Relaxed surfaces of Hg5Ti6Re2Os3 (P4/mmm)

Miller indices refer to the conventional cell with roughly a = 3.1 Å, c = 29.2 Å. A slab's termination, or an adsorbate's site, needn't be the most stable one. Unless it was free, the lattice is the bulk crystal's, which may come from another functional.

A (001) slab (5 Hg, 3 Os, 2 Re and 6 Ti atoms), relaxed in r2SCAN+rVV10 with the first 12 atoms held:
16
Lattice="3.0838 0 0 0 3.0838 0 0 0 41.4949" pbc="T T F"
Hg 0 0 12.248
Ti 1.542 1.542 14.33
Re 0 0 15.784
Ti 1.542 1.542 17.366
Os 0 0 18.907
Ti 1.542 1.542 20.434
Os 0 0 21.969
Ti 1.542 1.542 23.503
Os 0 0 25.031
Ti 1.542 1.542 26.572
Re 0 0 28.154
Ti 1.542 1.542 29.608
Hg 0 0 7.176
Hg 1.542 1.542 9.782
Hg 0 0 31.633
Hg 1.542 1.542 34.266

A (112) slab (25 Hg, 15 Os, 10 Re and 30 Ti atoms), relaxed in r2SCAN+rVV10 with the first 30 atoms held:
80
Lattice="4.3612 0 0 0 29.5611 0 0 0 26.1953" pbc="T T F"
Ti 0 15.655 11.167
Hg 2.181 1.773 11.301
Os 2.181 17.165 11.393
Ti 0 18.69 11.62
Hg 0 4.201 11.663
Re 2.181 20.254 11.853
Ti 2.181 6.26 11.971
Ti 0 21.692 12.068
Re 0 7.698 12.185
Ti 2.181 9.263 12.419
Hg 2.181 23.752 12.375
Os 0 10.787 12.646
Hg 0 26.18 12.737
Ti 2.181 12.298 12.871
Os 0 13.815 13.098
Hg 2.181 28.596 13.098
Ti 2.181 15.333 13.324
Hg 0 1.451 13.458
Os 0 16.844 13.549
Hg 2.181 3.879 13.82
Ti 2.181 18.368 13.777
Re 0 19.933 14.01
Ti 0 5.939 14.127
Ti 2.181 21.371 14.225
Re 2.181 7.377 14.342
Hg 0 23.43 14.532
Ti 0 8.941 14.575
Os 2.181 10.465 14.803
Hg 2.181 25.858 14.894
Ti 0 11.976 15.028
Hg 0 4.977 7.462
Ti 2.181 7.05 7.725
Re 0 8.448 7.967
Ti 2.181 9.979 8.138
Hg 0 2.061 8.444
Hg 0 23.003 8.416
Os 0 11.428 8.474
Hg 2.181 29.037 8.457
Ti 2.181 12.971 8.561
Os 0 14.453 8.936
Ti 2.181 15.99 9.005
Os 0 17.501 9.386
Hg 2.181 4.487 9.531
Ti 2.181 19.001 9.468
Hg 2.181 24.788 9.488
Re 0 20.532 9.729
Hg 0 26.694 9.666
Ti 0 6.638 9.784
Re 2.181 8.063 10.048
Ti 2.181 21.94 9.965
Ti 0 9.623 10.267
Os 2.181 11.131 10.52
Ti 0 12.649 10.712
Hg 0 29.362 10.762
Os 2.181 14.147 10.965
Os 2.181 13.484 15.23
Hg 0 27.83 15.433
Ti 0 14.982 15.483
Os 2.181 16.5 15.675
Ti 0 18.008 15.929
Re 2.181 19.568 16.147
Ti 2.181 5.691 16.231
Ti 0 20.993 16.411
Hg 0 0.937 16.529
Re 0 7.099 16.467
Hg 2.181 2.843 16.707
Ti 2.181 8.63 16.728
Hg 2.181 23.144 16.665
Os 0 10.13 16.809
Ti 2.181 11.641 17.19
Os 0 13.178 17.259
Ti 2.181 14.66 17.634
Os 0 16.203 17.722
Hg 2.181 28.155 17.738
Hg 0 4.628 17.78
Hg 0 25.57 17.751
Ti 2.181 17.651 18.057
Re 0 19.183 18.229
Ti 2.181 20.581 18.471
Hg 0 22.654 18.734

A (001) slab (10 Hg, 6 Os, 4 Re and 12 Ti atoms), relaxed in r2SCAN+rVV10 with the first 26 atoms held:
32
Lattice="4.3612 0 0 0 4.3612 0 0 0 43.9377" pbc="T T F"
Hg 0 0 12.248
Hg 2.181 2.181 12.248
Ti 2.181 0 14.33
Ti 0 2.181 14.33
Re 0 0 15.784
Re 2.181 2.181 15.784
Ti 2.181 0 17.366
Ti 0 2.181 17.366
Os 0 0 18.907
Os 2.181 2.181 18.907
Ti 2.181 0 20.434
Ti 0 2.181 20.434
Os 0 0 21.969
Os 2.181 2.181 21.969
Ti 2.181 0 23.503
Ti 0 2.181 23.503
Os 0 0 25.031
Os 2.181 2.181 25.031
Ti 2.181 0 26.572
Ti 0 2.181 26.572
Re 0 0 28.154
Re 2.181 2.181 28.154
Ti 2.181 0 29.608
Ti 0 2.181 29.608
Hg 0 0 31.69
Hg 2.181 2.181 31.69
Hg 0 0 7.356
Hg 2.181 0 9.649
Hg 0 2.181 9.649
Hg 2.181 0 34.288
Hg 0 2.181 34.288
Hg 2.181 2.181 36.582

A (111) slab (25 Hg, 15 Os, 10 Re and 30 Ti atoms), relaxed in r2SCAN+rVV10 with the first 29 atoms held:
80
Lattice="4.3612 0 0 2.1806 29.3189 0 0 0 25.3902" pbc="T T F"
Ti 4.361 22.034 10.816
Hg 2.181 24.11 10.971
Hg 4.361 26.558 11.153
Hg 2.181 28.995 11.335
Hg 2.181 2.112 11.517
Hg 4.361 4.56 11.699
Ti 2.181 6.636 11.854
Re 4.361 8.086 11.962
Ti 2.181 9.664 12.08
Os 4.361 11.201 12.194
Ti 2.181 12.724 12.308
Os 4.361 14.254 12.422
Ti 2.181 15.784 12.536
Os 4.361 17.307 12.65
Ti 2.181 18.844 12.764
Re 4.361 20.422 12.882
Ti 2.181 21.871 12.99
Hg 4.361 23.948 13.145
Hg 2.181 26.396 13.328
Hg 4.361 28.832 13.509
Hg 4.361 1.95 13.691
Hg 2.181 4.398 13.874
Ti 4.361 6.474 14.029
Re 2.181 7.924 14.137
Ti 4.361 9.502 14.254
Os 2.181 11.038 14.369
Ti 4.361 12.562 14.483
Os 2.181 14.092 14.597
Ti 4.361 15.622 14.711
Hg 4.361 4.932 7.519
Ti 2.18 7.09 7.565
Re 4.361 8.511 7.702
Ti 2.181 10.051 7.757
Os 4.361 11.525 7.987
Ti 2.181 13.071 7.955
Os 4.361 14.579 8.223
Ti 2.181 16.11 8.179
Os 4.361 17.642 8.446
Ti 2.181 19.128 8.436
Hg 2.177 26.425 8.503
Re 4.361 20.658 8.593
Ti 2.181 22.067 8.686
Hg 4.361 24.114 8.712
Hg 4.333 2.019 8.802
Hg 4.351 28.864 8.885
Hg 2.18 4.683 9.584
Ti 4.361 6.844 9.639
Re 2.181 8.287 9.804
Ti 4.361 9.859 9.906
Os 2.181 11.382 10.048
Ti 4.361 12.908 10.128
Os 2.181 14.419 10.27
Ti 4.361 15.936 10.355
Os 2.181 17.457 10.499
Ti 4.361 18.99 10.587
Re 2.181 20.562 10.721
Os 2.181 17.128 14.794
Ti 4.361 18.641 14.931
Re 2.181 20.211 15.066
Ti 4.361 21.647 15.245
Hg 2.181 23.569 15.37
Ti 2.181 6.39 16.146
Hg 2.181 27.031 16.243
Re 4.361 7.81 16.287
Ti 2.181 9.354 16.426
Os 4.361 10.848 16.399
Hg 4.361 28.987 16.498
Hg 4.361 1.627 16.641
Os 4.361 13.921 16.621
Ti 2.18 12.384 16.665
Hg 2.18 3.543 16.82
Os 4.361 16.975 16.846
Hg 4.361 25.081 16.762
Ti 2.181 15.422 16.893
Ti 2.18 18.434 17.117
Re 4.361 19.974 17.219
Ti 2.18 21.352 17.348
Hg 4.361 5.359 17.676
Hg 2.181 23.961 18.641
Hg 4.361 21.886 19.231

A (114) slab (30 Hg, 18 Os, 12 Re and 36 Ti atoms), relaxed in r2SCAN+rVV10 with the first 52 atoms held:
96
Lattice="4.3612 0 0 0 30.511 0 0 0 30.7061" pbc="T T F"
Ti 2.181 5.442 12.125
Os 2.181 13.385 12.219
Hg 2.181 28.641 12.219
Ti 2.181 21.329 12.313
Re 0 6.835 12.54
Ti 0 14.856 12.657
Hg 0 0.471 12.917
Hg 0 23.324 12.908
Ti 2.181 8.351 12.992
Os 2.181 16.319 13.094
Os 0 9.828 13.433
Ti 0 17.796 13.535
Hg 2.181 2.823 13.619
Hg 2.181 25.677 13.61
Ti 2.181 11.292 13.87
Re 2.181 19.312 13.987
Ti 0 4.819 14.214
Os 0 12.762 14.308
Hg 0 28.017 14.308
Ti 0 20.705 14.402
Re 2.181 6.212 14.63
Ti 2.181 14.232 14.747
Hg 2.181 22.701 14.998
Hg 2.181 30.358 15.007
Ti 0 7.728 15.082
Os 0 15.696 15.184
Os 2.181 9.205 15.523
Ti 2.181 17.173 15.624
Hg 0 2.2 15.708
Hg 0 25.053 15.7
Ti 0 10.668 15.959
Re 0 18.689 16.076
Ti 2.181 4.195 16.304
Os 2.181 12.139 16.398
Hg 2.181 27.394 16.398
Ti 2.181 20.082 16.492
Re 0 5.589 16.719
Ti 0 13.609 16.836
Hg 0 22.077 17.087
Hg 0 29.735 17.096
Ti 2.181 7.104 17.172
Os 2.181 15.073 17.273
Os 0 8.581 17.612
Ti 0 16.55 17.714
Hg 2.181 1.576 17.798
Hg 2.181 24.43 17.789
Ti 2.181 10.045 18.049
Re 2.181 18.065 18.166
Ti 0 3.572 18.393
Os 0 11.515 18.487
Hg 0 26.771 18.487
Ti 0 19.458 18.582
Hg 0 5.111 7.335
Ti 2.181 6.881 8.002
Re 0 8.198 8.459
Ti 2.181 9.678 8.854
Hg 2.181 4.162 9.296
Os 0 11.054 9.392
Hg 2.181 27.156 9.648
Ti 2.181 12.578 9.685
Hg 0 29.56 9.945
Ti 0 6.125 10.018
Hg 2.181 1.264 10.199
Os 0 13.995 10.273
Re 2.181 7.504 10.472
Ti 2.181 15.507 10.57
Ti 0 9.017 10.914
Os 0 16.949 11.152
Hg 0 25.681 11.191
Hg 0 3.43 11.417
Os 2.181 10.471 11.376
Ti 2.181 18.436 11.469
Ti 0 11.949 11.772
Re 0 19.912 11.967
Re 2.181 4.989 18.739
Ti 2.181 12.951 18.934
Ti 0 6.465 19.237
Os 0 14.43 19.331
Hg 2.181 21.471 19.289
Hg 2.181 29.73 19.515
Os 2.181 7.951 19.554
Ti 2.181 15.884 19.792
Ti 0 9.393 20.136
Re 0 17.396 20.234
Os 2.181 10.905 20.433
Hg 0 23.637 20.508
Ti 2.181 18.775 20.688
Hg 2.181 25.851 20.761
Ti 0 12.323 21.021
Hg 0 28.255 21.059
Os 2.181 13.847 21.314
Hg 0 20.738 21.41
Ti 0 15.222 21.852
Re 2.181 16.702 22.247
Ti 0 18.02 22.704
Hg 2.181 19.789 23.371

A (113) slab (30 Hg, 18 Os, 12 Re and 36 Ti atoms), relaxed in r2SCAN+rVV10 with the first 45 atoms held:
96
Lattice="4.3612 0 0 2.1806 29.9606 0 0 0 29.5851" pbc="T T F"
Ti 4.361 15.287 11.936
Ti 2.181 5.859 12.061
Hg 2.181 26.148 12.131
Os 2.181 16.778 12.269
Re 4.361 7.278 12.378
Ti 4.361 18.282 12.606
Ti 2.181 8.822 12.724
Hg 4.361 28.532 12.665
Re 2.181 19.826 12.951
Os 4.361 10.326 13.06
Hg 4.361 0.955 13.198
Ti 4.361 21.244 13.268
Ti 2.181 11.816 13.394
Hg 2.181 3.351 13.734
Os 4.361 13.314 13.729
Hg 2.181 23.277 13.723
Ti 2.181 14.811 14.064
Ti 4.361 5.383 14.189
Hg 4.361 25.672 14.259
Os 4.361 16.302 14.397
Re 2.181 6.802 14.506
Ti 2.181 17.806 14.734
Hg 2.181 28.056 14.793
Ti 4.361 8.346 14.851
Re 4.361 19.349 15.079
Os 2.181 9.85 15.188
Hg 2.181 0.479 15.326
Ti 2.181 20.768 15.396
Ti 4.361 11.34 15.522
Hg 4.361 2.875 15.862
Os 2.181 12.838 15.857
Hg 4.361 22.8 15.851
Ti 4.361 14.335 16.192
Ti 2.181 4.907 16.317
Hg 2.181 25.196 16.387
Os 2.181 15.826 16.525
Re 4.361 6.326 16.634
Ti 4.361 17.33 16.862
Hg 4.361 27.58 16.921
Ti 2.181 7.87 16.979
Re 2.181 18.873 17.207
Os 4.361 9.374 17.316
Hg 0 0.003 17.454
Ti 4.361 20.292 17.524
Ti 2.181 10.864 17.65
Hg 4.361 5.168 7.319
Ti 2.181 6.995 7.862
Re 4.361 8.344 8.22
Ti 2.181 9.852 8.504
Os 4.361 11.264 8.946
Ti 2.181 12.799 9.138
Hg 2.181 4.355 9.354
Os 4.361 14.253 9.622
Ti 2.181 15.775 9.805
Ti 4.361 6.386 9.921
Hg 4.361 26.467 10.032
Re 2.181 7.8 10.272
Os 4.361 17.251 10.283
Hg 2.181 29.168 10.302
Hg 2.181 1.485 10.412
Ti 2.181 18.725 10.485
Ti 4.361 9.339 10.605
Re 4.361 20.212 10.877
Os 2.181 10.825 10.965
Ti 2.181 21.593 11.142
Ti 4.361 12.325 11.262
Hg 4.361 23.581 11.31
Hg 4.361 3.779 11.504
Os 2.181 13.797 11.626
Os 4.361 12.354 17.958
Hg 2.181 22.262 18.066
Hg 2.181 2.712 18.216
Ti 2.181 13.826 18.323
Ti 4.361 4.594 18.468
Os 4.361 15.326 18.621
Re 2.181 5.959 18.719
Hg 4.361 24.412 18.9
Ti 2.181 16.81 18.984
Hg 2.181 26.529 18.979
Ti 4.361 7.438 19.107
Os 2.181 8.906 19.307
Re 4.361 18.343 19.322
Hg 2.181 0.32 19.725
Ti 2.181 19.735 19.7
Ti 4.361 10.379 19.782
Os 2.181 11.9 19.961
Hg 4.361 21.753 20.271
Ti 4.361 13.349 20.446
Os 2.181 14.885 20.639
Hg 2.181 28.687 20.928
Ti 4.361 16.295 21.086
Re 2.181 17.796 21.383
Hg 2.181 24.13 21.559
Hg 4.361 26.493 21.611
Ti 4.361 19.152 21.746
Hg 2.181 21.063 22.297

A (113) slab (30 Hg, 18 Os, 12 Re and 36 Ti atoms), relaxed in r2SCAN+rVV10 with the first 48 atoms held:
96
Lattice="4.3612 0 0 2.1806 29.9606 0 0 0 30.1211" pbc="T T F"
Hg 2.181 3.351 12.142
Os 4.361 13.314 12.137
Hg 2.181 23.277 12.131
Ti 2.181 14.811 12.472
Ti 4.361 5.383 12.597
Hg 4.361 25.672 12.667
Os 4.361 16.302 12.805
Re 2.181 6.802 12.914
Ti 2.181 17.806 13.142
Hg 2.181 28.056 13.201
Ti 4.361 8.346 13.26
Re 4.361 19.349 13.487
Os 2.181 9.85 13.596
Hg 2.181 0.479 13.734
Ti 2.181 20.768 13.804
Ti 4.361 11.34 13.93
Hg 4.361 2.875 14.27
Os 2.181 12.838 14.265
Hg 4.361 22.8 14.259
Ti 4.361 14.335 14.6
Ti 2.181 4.907 14.725
Hg 2.181 25.196 14.795
Os 2.181 15.826 14.933
Re 4.361 6.326 15.042
Ti 4.361 17.33 15.27
Hg 4.361 27.58 15.329
Ti 2.181 7.87 15.388
Re 2.181 18.873 15.615
Os 4.361 9.374 15.724
Hg 0 0.003 15.862
Ti 4.361 20.292 15.932
Ti 2.181 10.864 16.058
Hg 2.181 2.399 16.398
Os 4.361 12.362 16.393
Hg 2.181 22.324 16.387
Ti 2.181 13.859 16.728
Ti 4.361 4.431 16.853
Hg 4.361 24.72 16.923
Os 4.361 15.35 17.061
Re 2.181 5.85 17.17
Ti 2.181 16.854 17.398
Ti 4.361 7.394 17.515
Hg 2.181 27.104 17.457
Re 4.361 18.397 17.743
Os 2.181 8.898 17.852
Hg 4.361 29.488 17.99
Ti 2.181 19.816 18.06
Ti 4.361 10.388 18.186
Hg 2.181 6.059 6.528
Hg 4.361 3.903 6.981
Hg 2.181 2.033 8.357
Ti 4.361 6.451 8.411
Re 2.18 7.819 8.703
Ti 4.361 9.346 9.012
Hg 2.18 29.92 9.073
Os 2.181 10.77 9.481
Ti 4.361 12.318 9.662
Hg 4.361 3.934 9.977
Os 2.181 13.775 10.152
Ti 4.361 15.298 10.339
Ti 2.181 5.922 10.427
Hg 4.362 28.095 10.372
Hg 2.18 25.838 10.472
Re 4.361 7.331 10.797
Os 2.181 16.77 10.813
Ti 4.361 18.25 11.023
Ti 2.181 8.866 11.141
Re 2.181 19.736 11.417
Os 4.361 10.344 11.498
Hg 4.361 1.103 11.717
Ti 4.361 21.133 11.692
Ti 2.181 11.841 11.787
Os 2.181 11.876 18.493
Hg 4.362 2.011 18.621
Hg 4.361 21.841 18.575
Ti 4.361 13.348 18.859
Ti 2.181 4.074 18.974
Re 4.361 5.468 19.241
Os 2.181 14.848 19.157
Ti 4.361 16.333 19.52
Hg 2.179 24.133 19.467
Ti 2.181 6.951 19.634
Hg 4.361 26.302 19.73
Os 4.361 8.424 19.84
Re 2.181 17.866 19.852
Ti 4.361 19.267 20.216
Ti 2.181 9.897 20.318
Os 4.361 11.422 20.497
Hg 2.181 21.3 20.74
Ti 2.181 12.873 20.981
Os 4.361 14.407 21.176
Ti 2.181 15.821 21.622
Re 4.361 17.324 21.908
Hg 4.357 23.626 21.861
Ti 2.181 18.689 22.259
Hg 4.361 20.609 22.802

A (104) slab (20 Hg, 12 Os, 8 Re and 24 Ti atoms), relaxed in r2SCAN+rVV10 with the first 24 atoms held:
64
Lattice="3.0838 0 0 0 31.7333 0 0 0 26.3212" pbc="T T F"
Re 0 19.168 11.303
Hg 1.542 30.987 11.269
Ti 1.542 7.43 11.371
Os 0 12.27 11.74
Hg 0 28.137 11.74
Ti 1.542 17.111 12.109
Re 0 5.373 12.177
Hg 1.542 25.287 12.211
Ti 1.542 10.257 12.564
Hg 0 22.426 12.677
Os 0 15.091 12.93
Ti 1.542 3.434 13.033
Ti 1.542 19.908 13.289
Os 0 8.251 13.391
Hg 0 0.916 13.644
Ti 1.542 13.085 13.757
Re 0 17.969 14.144
Hg 1.542 29.788 14.11
Ti 1.542 6.231 14.213
Os 0 11.072 14.581
Hg 0 26.938 14.581
Ti 1.542 15.912 14.95
Re 0 4.175 15.018
Hg 1.542 24.088 15.052
Ti 1.542 5.705 7.61
Hg 0 3.264 7.694
Os 0 10.705 7.939
Hg 1.542 0.615 8.188
Ti 1.542 15.306 8.178
Ti 1.542 8.756 8.483
Re 0 20.383 8.712
Hg 0 29.494 8.758
Os 0 13.536 8.931
Hg 1.542 26.449 9.245
Re 0 6.617 9.314
Ti 1.542 18.374 9.272
Hg 0 23.576 9.498
Ti 1.542 11.482 9.73
Os 0 16.307 10.052
Ti 1.542 4.58 10.227
Ti 1.542 21.202 10.392
Os 0 9.441 10.549
Hg 0 2.102 10.746
Ti 1.542 14.279 10.928
Ti 1.542 9.063 15.393
Hg 0 21.24 15.575
Os 0 13.901 15.772
Ti 1.542 2.14 15.93
Ti 1.542 18.762 16.094
Os 0 7.035 16.27
Ti 1.542 11.86 16.591
Hg 0 31.5 16.824
Ti 1.542 4.968 17.049
Re 0 16.725 17.008
Hg 1.542 28.627 17.076
Os 0 9.806 17.39
Re 0 2.959 17.609
Hg 0 25.582 17.563
Ti 1.542 14.586 17.839
Ti 1.542 8.036 18.143
Hg 1.542 22.727 18.133
Os 0 12.637 18.382
Hg 0 20.078 18.627
Ti 1.542 17.637 18.711

A (112) slab (25 Hg, 15 Os, 10 Re and 30 Ti atoms), relaxed in r2SCAN+rVV10 with the first 34 atoms held:
80
Lattice="4.3612 0 0 0 29.5611 0 0 0 26.9197" pbc="T T F"
Os 0 13.815 11.303
Hg 2.181 28.596 11.303
Ti 2.181 15.333 11.529
Hg 0 1.451 11.663
Os 0 16.844 11.755
Hg 2.181 3.879 12.026
Ti 2.181 18.368 11.982
Re 0 19.933 12.216
Ti 0 5.939 12.333
Ti 2.181 21.371 12.43
Re 2.181 7.377 12.547
Hg 0 23.43 12.737
Ti 0 8.941 12.781
Os 2.181 10.465 13.008
Hg 2.181 25.858 13.099
Ti 0 11.976 13.233
Os 2.181 13.494 13.46
Hg 0 28.274 13.46
Ti 0 15.011 13.686
Hg 2.181 1.129 13.82
Os 2.181 16.522 13.912
Ti 0 18.046 14.139
Hg 0 3.557 14.182
Re 2.181 19.611 14.372
Ti 2.181 5.617 14.49
Ti 0 21.049 14.587
Re 0 7.055 14.704
Ti 2.181 8.619 14.937
Hg 2.181 23.109 14.894
Os 0 10.144 15.165
Hg 0 25.537 15.256
Ti 2.181 11.654 15.39
Os 0 13.172 15.617
Hg 2.181 27.953 15.617
Hg 0 2.531 7.668
Hg 2.181 4.753 7.66
Ti 0 6.744 8.07
Re 2.181 8.131 8.315
Ti 0 9.654 8.49
Hg 2.181 0.713 8.57
Os 2.181 11.1 8.833
Ti 0 12.649 8.906
Hg 0 28.233 9.207
Os 2.181 14.136 9.293
Ti 0 15.669 9.36
Os 2.181 17.178 9.74
Ti 0 18.665 9.83
Hg 0 4.269 9.976
Re 2.181 20.182 10.109
Ti 2.181 6.318 10.154
Hg 0 25.484 10.164
Ti 0 21.569 10.278
Hg 2.181 23.467 10.329
Re 0 7.744 10.404
Ti 2.181 9.306 10.626
Os 0 10.809 10.879
Ti 2.181 12.327 11.068
Ti 2.181 14.66 15.852
Os 0 16.179 16.041
Ti 2.181 17.681 16.294
Re 0 19.244 16.516
Hg 2.181 3.52 16.591
Ti 0 5.418 16.642
Hg 0 1.503 16.756
Re 2.181 6.806 16.81
Ti 2.181 20.669 16.766
Hg 0 22.719 16.944
Ti 0 8.323 17.09
Os 2.181 9.809 17.179
Ti 0 11.318 17.56
Os 2.181 12.852 17.627
Hg 0 28.316 17.713
Ti 0 14.339 18.014
Os 2.181 15.887 18.087
Hg 2.181 26.274 18.35
Ti 0 17.333 18.43
Re 2.181 18.857 18.604
Ti 0 20.243 18.85
Hg 2.181 22.234 19.26
Hg 0 24.456 19.252

A (110) slab (25 Hg, 15 Os, 10 Re and 30 Ti atoms), relaxed in r2SCAN+rVV10 with the first 16 atoms held:
80
Lattice="4.3612 0 0 0 29.2377 0 0 0 23.4224" pbc="T T F"
Hg 0 0 11.711
Hg 2.181 2.443 11.711
Hg 0 4.898 11.711
Ti 2.181 6.98 11.711
Re 0 8.434 11.711
Ti 2.181 10.016 11.711
Os 0 11.557 11.711
Ti 2.181 13.084 11.711
Os 0 14.619 11.711
Ti 2.181 16.153 11.711
Os 0 17.681 11.711
Ti 2.181 19.222 11.711
Re 0 20.804 11.711
Ti 2.181 22.258 11.711
Hg 0 24.34 11.711
Hg 2.181 26.795 11.711
Hg 0 0 6.8
Hg 2.181 2.727 6.908
Hg 2.181 26.511 6.908
Hg 0 5.041 7.295
Ti 2.181 13.098 7.342
Ti 2.181 16.14 7.342
Hg 0 24.197 7.295
Ti 2.181 7.133 7.378
Re 0 8.548 7.405
Ti 2.181 10.083 7.366
Ti 2.181 19.155 7.366
Re 0 20.69 7.405
Ti 2.181 22.105 7.378
Os 0 11.558 7.492
Os 0 14.619 7.5
Os 0 17.68 7.492
Hg 2.181 0 9.244
Hg 0 2.335 9.297
Hg 0 26.903 9.297
Hg 2.181 4.93 9.536
Ti 0 7.018 9.472
Re 2.181 8.47 9.534
Ti 0 10.047 9.529
Ti 0 13.102 9.526
Ti 0 16.135 9.526
Ti 0 19.191 9.529
Re 2.181 20.767 9.534
Ti 0 22.22 9.472
Hg 2.181 24.308 9.536
Os 2.181 11.575 9.556
Os 2.181 14.619 9.553
Os 2.181 17.663 9.556
Hg 2.181 4.93 13.886
Re 2.181 8.47 13.888
Ti 0 10.047 13.893
Os 2.181 11.575 13.867
Ti 0 13.102 13.896
Os 2.181 14.619 13.869
Ti 0 16.135 13.896
Os 2.181 17.663 13.867
Ti 0 19.191 13.893
Re 2.181 20.767 13.888
Hg 2.181 24.308 13.886
Ti 0 7.018 13.951
Ti 0 22.22 13.951
Hg 0 2.335 14.126
Hg 0 26.903 14.126
Hg 2.181 0 14.178
Os 0 11.558 15.93
Os 0 14.619 15.923
Os 0 17.68 15.93
Ti 2.181 7.133 16.044
Re 0 8.548 16.017
Re 0 20.69 16.017
Ti 2.181 22.105 16.044
Hg 0 5.041 16.128
Ti 2.181 10.083 16.057
Ti 2.181 13.098 16.08
Ti 2.181 16.14 16.08
Ti 2.181 19.155 16.057
Hg 0 24.197 16.128
Hg 2.181 2.727 16.515
Hg 2.181 26.511 16.515
Hg 0 0 16.623

A (103) slab (20 Hg, 12 Os, 8 Re and 24 Ti atoms), relaxed in r2SCAN+rVV10 with the first 26 atoms held:
64
Lattice="3.0838 0 0 0 30.6665 0 0 0 26.3771" pbc="T T F"
Re 0 18.904 11.149
Ti 1.542 14.005 11.216
Os 0 9.158 11.299
Ti 1.542 4.329 11.389
Hg 1.542 25.081 11.486
Ti 1.542 16.931 12.142
Hg 0 1.878 12.231
Os 0 12.077 12.223
Hg 0 22.276 12.216
Ti 1.542 7.223 12.305
Hg 1.542 29.739 12.96
Os 0 14.996 13.147
Ti 1.542 19.825 13.058
Ti 1.542 10.149 13.23
Re 0 5.25 13.297
Hg 0 26.945 13.693
Re 0 17.974 14.089
Os 0 8.228 14.24
Ti 1.542 13.075 14.156
Ti 1.542 3.399 14.329
Hg 1.542 24.151 14.426
Ti 1.542 16 15.082
Hg 0 0.948 15.171
Ti 1.542 6.293 15.245
Os 0 11.147 15.163
Hg 0 21.345 15.156
Ti 1.542 11.787 7.421
Re 0 7.226 7.612
Hg 0 28.597 7.713
Ti 1.542 5.408 8.314
Os 0 10.149 8.389
Ti 1.542 14.888 8.403
Re 0 19.906 8.466
Hg 1.542 25.768 8.467
Hg 0 23.031 8.831
Hg 0 2.992 8.95
Os 0 13.016 9.223
Ti 1.542 17.968 9.176
Ti 1.542 8.169 9.395
Hg 1.542 0.324 9.656
Os 0 15.927 10.143
Ti 1.542 20.859 10.08
Ti 1.542 11.061 10.314
Re 0 6.188 10.365
Hg 0 28.056 10.729
Hg 1.542 28.701 15.831
Ti 1.542 18.949 15.958
Os 0 14.077 16.081
Ti 1.542 9.213 16.18
Re 0 4.364 16.327
Hg 0 25.844 17.005
Ti 1.542 2.564 17.15
Ti 1.542 12.068 17.141
Re 0 17.019 17.05
Os 0 7.261 17.184
Hg 1.542 23.045 17.605
Os 0 10.112 17.889
Ti 1.542 5.6 18.14
Ti 1.542 14.961 18.067
Hg 0 20.493 18.344
Hg 0 0.46 18.461
Ti 1.542 18.073 18.667
Os 0 13.144 18.81
Hg 1.542 28.461 18.802

A (102) slab (20 Hg, 12 Os, 8 Re and 24 Ti atoms), relaxed in r2SCAN+rVV10 with the first 24 atoms held:
64
Lattice="3.0838 0 0 0 29.8811 0 0 0 26.3055" pbc="T T F"
Os 0 10.672 11.012
Ti 1.542 18.49 11.085
Ti 1.542 5.875 11.576
Os 0 13.668 11.644
Hg 0 28.608 11.644
Ti 1.542 21.46 11.712
Ti 1.542 8.845 12.203
Os 0 16.663 12.276
Hg 1.542 25.9 12.649
Hg 0 3.519 12.655
Ti 1.542 11.848 12.836
Re 0 19.719 12.921
Re 0 6.979 13.385
Ti 1.542 14.851 13.469
Hg 1.542 0.799 13.657
Hg 0 23.179 13.651
Os 0 10.035 14.029
Ti 1.542 17.853 14.103
Ti 1.542 5.239 14.593
Os 0 13.031 14.661
Ti 1.542 20.823 14.729
Hg 0 27.972 14.661
Ti 1.542 8.209 15.22
Os 0 16.027 15.293
Hg 0 21.109 6.592
Hg 1.542 2.139 7.499
Re 0 8.269 7.516
Ti 1.542 15.887 7.52
Ti 1.542 19.045 8.116
Os 0 11.4 8.197
Ti 1.542 6.619 8.427
Hg 0 29.341 8.534
Os 0 14.339 8.628
Ti 1.542 22.033 8.83
Ti 1.542 9.535 9.171
Os 0 17.281 9.19
Hg 0 4.272 9.424
Hg 1.542 26.588 9.416
Ti 1.542 12.478 9.792
Re 0 20.284 9.861
Re 0 7.629 10.374
Hg 0 23.946 10.386
Ti 1.542 15.455 10.467
Hg 1.542 1.554 10.619
Hg 1.542 25.145 15.687
Ti 1.542 11.243 15.838
Hg 0 2.752 15.92
Re 0 19.069 15.931
Re 0 6.415 16.445
Ti 1.542 14.221 16.513
Hg 1.542 0.111 16.889
Hg 0 22.427 16.881
Os 0 9.417 17.116
Ti 1.542 17.163 17.134
Ti 1.542 4.666 17.475
Os 0 12.36 17.677
Hg 0 27.239 17.772
Ti 1.542 20.079 17.879
Os 0 15.299 18.109
Ti 1.542 7.654 18.19
Ti 1.542 10.812 18.785
Re 0 18.43 18.79
Hg 1.542 24.559 18.807
Hg 0 5.59 19.713
